Rb3HI2 (P4/mmm)

This crystal was modelled from Rb3HBr2 (P4/mmm; itself a randomly generated crystal) by replacing Br by I.

Method
ABINIT relaxed the cell in PBE+D3(BJ), with SPMS norm-conserving pseudopotentials, a 18 Ha cutoff and 0.02 eV Gaussian smearing. That geometry also served for G0W0@LDA (ABINIT) and r2SCAN+D3(BJ) (GPAW).

Computing times, on virtual CPUs of a shared server
Method | k-points | One run
PBE+D3(BJ) (ABINIT) | 6×6×2 | 2.1 min on 1 CPU
r2SCAN+D3(BJ) (GPAW) | 6×6×2 | not given
HSE06@PBE (GPAW) | 3×3×1 | not given
G0W0@LDA (ABINIT) | 3×3×1 | 12 min on 8 CPUs
One run is the wall time to compute the 6-atom cell from scratch, at fixed geometry with those k-points, plus any analysis of its bands, orbitals and charges, which differs between methods.

A machine-learned potential finds that this structure, once disturbed, distorts and gains at least 58 meV per atom. The G0W0@LDA k-mesh misses a band edge, which was reached by a step of 0.39 eV along the PBE+D3(BJ) bands. Spin-orbit coupling is left out of the properties listed below, though the crystal holds I. The formation energy's elemental references include the I2 molecule.

Properties
Band gap (eV): PBE+D3(BJ) gives 3.21, G0W0@LDA gives 5.18, r2SCAN+D3(BJ) gives 3.73
Formation energy (eV/atom): PBE+D3(BJ) gives −1.136
Volume per atom (Å³): PBE+D3(BJ) gives 47.27
Highest TO phonon at Γ (cm⁻¹): PBE+D3(BJ) gives 581

In PBE+D3(BJ) the gap is indirect; the valence edge is mainly H s; the conduction edge is mainly I s and Rb s.

Stability
At 0 K, PBE+D3(BJ) finds it unstable, with imaginary vibration at the zone centre (down to 58i cm⁻¹).

Structure
Tetragonal, P4/mmm (No. 123), with a = 4.979 Å, c = 11.438 Å
H 1d (1/2, 1/2, 1/2)
I 2g (0, 0, 0.1903)
Rb 2h (1/2, 1/2, 0.2375), 1b (0, 0, 1/2)